Relaxed structures: Pm-3m ScAl3(111) on P-3m1 Ag2BaS2(0001)

4 cells of ScAl3(111) on 7 of Ag2BaS2(0001), with [01-1] along [5-4-10]; the film is strained by −0.2% and −0.2% in the plane and +0.3% along its normal. The learned potential PET-MAD placed the film on the substrate, for up to three pairs of terminations. DFT then relaxed up to 6 Å on each side of the interface, with the rest of the substrate held and the rest of the film rigid, and the same atoms of each slab alone.

The interface (56 Ag, 60 Al, 28 Ba, 56 S and 20 Sc atoms), relaxed in r2SCAN+rVV10:
220
Lattice="-2.1763 11.3084 0 -8.7052 -7.5389 0 0 0 51.84" pbc="T T F"
Ag -8.703 -2.514 6.608
Ag -4.351 -2.514 6.608
Ag -6.527 1.256 6.608
Ag -2.175 1.256 6.608
Ag -8.704 5.025 6.608
Ag -4.351 5.025 6.608
Ag -2.175 8.794 6.608
S -8.704 -5.026 7.08
S -6.527 -1.257 7.08
S -2.175 -1.257 7.08
S -8.704 2.513 7.08
S -4.351 2.513 7.08
S -6.527 6.282 7.08
S -2.175 6.282 7.08
Ba -6.527 -3.769 9.009
Ba -8.703 0 9.009
Ba -4.35 0 9.009
Ba -10.879 3.77 9.009
Ba -6.527 3.77 9.009
Ba -2.174 3.77 9.009
Ba -4.35 7.539 9.009
S -8.703 -2.514 10.852
S -4.35 -2.514 10.852
S -6.526 1.255 10.852
S -2.174 1.255 10.852
S -8.703 5.025 10.852
S -4.35 5.025 10.852
S -2.174 8.794 10.852
Ag -8.705 -5.026 11.736
Ag -6.529 -1.256 11.736
Ag -2.176 -1.256 11.736
Ag -8.705 2.513 11.736
Ag -4.353 2.513 11.736
Ag -6.529 6.282 11.736
Ag -2.176 6.283 11.736
Ag -8.705 -2.513 13.516
Ag -4.353 -2.513 13.516
Ag -6.529 1.257 13.516
Ag -2.176 1.257 13.516
Ag -8.705 5.026 13.516
Ag -4.353 5.026 13.516
Ag -2.176 8.795 13.516
S -8.705 -5.026 14.384
S -6.529 -1.256 14.384
S -2.176 -1.256 14.384
S -8.705 2.513 14.384
S -4.353 2.513 14.384
S -6.529 6.282 14.384
S -2.176 6.283 14.384
Ba -6.529 -3.769 16.228
Ba -8.705 0 16.228
Ba -4.353 0 16.228
Ba 0 0 16.228
Ba -6.529 3.769 16.228
Ba -2.176 3.77 16.228
Ba -4.353 7.539 16.228
S -8.705 -2.513 18.071
S -4.353 -2.513 18.071
S -6.529 1.257 18.071
S -2.176 1.257 18.071
S -8.705 5.026 18.071
S -4.353 5.026 18.071
S -2.176 8.795 18.071
Ag -8.705 -5.026 18.939
Ag -6.529 -1.256 18.939
Ag -2.176 -1.256 18.939
Ag -8.705 2.513 18.939
Ag -4.353 2.513 18.939
Ag -6.529 6.282 18.939
Ag -2.176 6.283 18.939
Ag -8.705 -2.513 20.719
Ag -4.353 -2.513 20.719
Ag -6.529 1.257 20.719
Ag -2.176 1.257 20.719
Ag -8.705 5.026 20.719
Ag -4.353 5.026 20.719
Ag -2.176 8.795 20.719
S -8.705 -5.026 21.587
S -6.529 -1.256 21.587
S -2.176 -1.256 21.587
S -8.705 2.513 21.587
S -4.353 2.513 21.587
S -6.529 6.282 21.587
S -2.176 6.283 21.587
Ba -6.529 -3.769 23.43
Ba -8.705 0 23.43
Ba -4.353 0 23.43
Ba 0 0 23.43
Ba -6.529 3.769 23.43
Ba -2.176 3.77 23.43
Ba -4.353 7.539 23.43
S -8.705 -2.513 25.274
S -4.353 -2.513 25.274
S -6.529 1.257 25.274
S -2.176 1.257 25.274
S -8.705 5.026 25.274
S -4.353 5.026 25.274
S -2.176 8.795 25.274
Ag -8.705 -5.026 26.142
Ag -6.529 -1.256 26.142
Ag -2.176 -1.256 26.142
Ag -8.705 2.513 26.142
Ag -4.353 2.513 26.142
Ag -6.529 6.282 26.142
Ag -2.176 6.283 26.142
Ag -8.705 -2.513 27.922
Ag -4.353 -2.513 27.922
Ag -6.529 1.257 27.922
Ag -2.176 1.257 27.922
Ag -8.705 5.026 27.922
Ag -4.353 5.026 27.922
Ag -2.176 8.795 27.922
S -8.733 -4.984 28.831
S -6.482 -1.257 28.763
S -2.148 -1.248 28.768
S -8.697 2.524 28.779
S -2.178 6.22 28.799
S -6.586 6.298 28.767
S -4.308 2.558 28.85
Ba -8.67 -0.042 30.489
Ba -4.401 7.512 30.545
Ba -8.675 -7.509 30.619
Ba -4.301 -0.002 30.616
Ba -6.549 3.832 30.637
Ba -6.556 -3.721 30.72
Ba -2.131 3.787 30.839
S -2.189 8.758 32.166
S -6.508 1.295 32.277
S -4.329 -2.516 32.401
S -8.706 5.07 32.476
S -4.345 5.15 32.595
S -2.217 1.154 32.744
S -8.555 -2.37 32.836
Ag -2.073 -1.467 33.367
Ag -6.375 -1.008 33.475
Ag -2.116 6.534 33.518
Ag -8.76 1.215 33.625
Ag -4.66 2.725 33.568
Ag -6.55 6.29 33.574
Ag -8.611 -5.814 33.871
Sc -2.913 0.918 35.311
Sc -7.496 -2.836 35.428
Sc -4.179 6.556 35.625
Al -1.883 8.405 35.59
Al -6.774 -5.652 35.717
Al -4.721 -3.747 35.771
Al -2.465 -1.939 35.815
Al -5.196 -0.944 35.751
Al -0.253 -0.214 35.763
Al -7.812 0.06 35.765
Al -5.729 1.867 35.755
Al -3.565 3.725 35.768
Al -6.34 4.681 35.762
Al -1.517 5.593 35.83
Sc -8.445 2.842 35.88
Al -0.947 2.94 35.866
Al -6.807 -1.281 38.042
Al -1.941 -0.336 38.022
Al -4.633 0.633 38.014
Al -2.502 2.485 38.042
Al -3.539 8.155 38.05
Al -6.316 -4.09 38.053
Al -8.984 -3.159 38.08
Sc -4.111 -2.22 38.141
Sc -9.511 -0.336 38.139
Al -7.336 1.545 38.126
Al -10.102 2.477 38.127
Al -7.918 4.413 38.135
Al -3.036 5.351 38.09
Al -5.767 6.277 38.069
Sc -8.47 -6.004 38.165
Sc -5.218 3.479 38.182
Al -7.913 -4.408 40.471
Al -5.737 -2.524 40.471
Al -8.457 -1.581 40.471
Al -3.56 -0.639 40.471
Sc -6.281 0.303 40.471
Al -9.001 1.246 40.471
Al -1.384 1.246 40.471
Al -4.105 2.188 40.471
Al -6.825 3.13 40.471
Al -9.545 4.073 40.471
Sc -1.928 4.073 40.471
Al -4.649 5.015 40.471
Sc -7.369 5.958 40.471
Al -2.472 6.9 40.471
Al -5.193 7.842 40.471
Sc -3.016 9.727 40.471
Sc -7.371 -2.838 42.789
Sc -3.018 0.932 42.789
Sc -8.459 2.816 42.789
Sc -4.106 6.586 42.789
Al -6.818 -5.662 42.851
Al -4.656 -3.794 42.853
Al -2.465 -1.893 42.851
Al -5.202 -0.945 42.854
Al -7.906 -0.008 42.851
Al -0.303 -0.024 42.853
Al -5.744 1.861 42.853
Al -0.85 2.824 42.854
Al -3.553 3.761 42.851
Al -6.29 4.709 42.854
Al -1.392 5.63 42.853
Al -1.938 8.478 42.854
Sc -8.462 -5.979 45.168
Sc -4.11 -2.21 45.168
Sc -9.551 -0.325 45.168
Sc -5.198 3.445 45.168
Al -6.269 -4.111 45.256
Al -9.024 -3.154 45.256
Al -6.822 -1.243 45.258
Al -1.917 -0.342 45.256
Al -4.671 0.616 45.256
Al -7.357 1.543 45.256
Al -10.112 2.501 45.256
Al -2.469 2.527 45.258
Al -7.91 4.412 45.258
Al -3.005 5.312 45.256
Al -5.759 6.27 45.256
Al -3.557 8.181 45.258

The strained slab of Pm-3m ScAl3(111) alone (60 Al and 20 Sc atoms), relaxed in r2SCAN+rVV10:
80
Lattice="-2.1763 11.3084 0 -8.7052 -7.5389 0 0 0 23.04" pbc="T T F"
Al -6.783 -5.666 6.677
Al -4.646 -3.799 6.665
Al -2.43 -1.896 6.677
Al -5.21 -0.934 6.677
Al -7.871 -0.012 6.677
Al -0.293 -0.03 6.665
Al -5.734 1.855 6.665
Al -0.857 2.836 6.677
Al -3.519 3.758 6.677
Al -6.298 4.72 6.677
Al -1.382 5.625 6.665
Al -1.945 8.49 6.677
Sc -7.359 -2.834 6.841
Sc -3.006 0.935 6.841
Sc -8.447 2.82 6.841
Sc -4.094 6.589 6.841
Al -6.259 -4.111 9.127
Al -9.012 -3.157 9.127
Al -6.806 -1.24 9.128
Al -1.906 -0.341 9.127
Al -4.66 0.613 9.127
Al -7.347 1.543 9.127
Al -10.101 2.497 9.127
Al -2.454 2.529 9.128
Al -7.895 4.414 9.128
Al -2.994 5.313 9.127
Al -5.748 6.267 9.127
Al -3.542 8.183 9.128
Sc -8.449 -5.981 9.177
Sc -4.096 -2.211 9.178
Sc -9.537 -0.327 9.178
Sc -5.184 3.443 9.178
Al -7.901 -4.4 11.518
Al -5.725 -2.516 11.518
Al -8.445 -1.573 11.518
Al -3.548 -0.631 11.518
Sc -6.269 0.311 11.518
Al -8.989 1.254 11.518
Al -1.372 1.254 11.518
Al -4.092 2.196 11.518
Al -6.813 3.138 11.518
Al -9.533 4.081 11.518
Sc -1.916 4.081 11.518
Al -4.636 5.023 11.518
Sc -7.357 5.965 11.518
Al -2.46 6.908 11.518
Al -5.181 7.85 11.518
Sc -3.004 9.735 11.518
Sc -7.359 -2.83 13.836
Sc -3.006 0.939 13.836
Sc -8.447 2.824 13.836
Sc -4.094 6.594 13.836
Al -6.805 -5.654 13.898
Al -4.644 -3.786 13.9
Al -2.453 -1.885 13.898
Al -5.19 -0.937 13.901
Al -7.894 0 13.898
Al -0.291 -0.016 13.9
Al -5.732 1.869 13.9
Al -0.837 2.832 13.901
Al -3.541 3.769 13.898
Al -6.278 4.717 13.901
Al -1.379 5.638 13.9
Al -1.925 8.486 13.901
Sc -8.45 -5.971 16.215
Sc -4.098 -2.202 16.215
Sc -9.538 -0.317 16.215
Sc -5.186 3.453 16.215
Al -6.257 -4.103 16.303
Al -9.011 -3.146 16.303
Al -6.81 -1.235 16.305
Al -1.904 -0.334 16.303
Al -4.659 0.624 16.303
Al -7.345 1.551 16.303
Al -10.1 2.508 16.303
Al -2.457 2.535 16.305
Al -7.898 4.42 16.305
Al -2.993 5.32 16.303
Al -5.747 6.278 16.303
Al -3.545 8.189 16.305
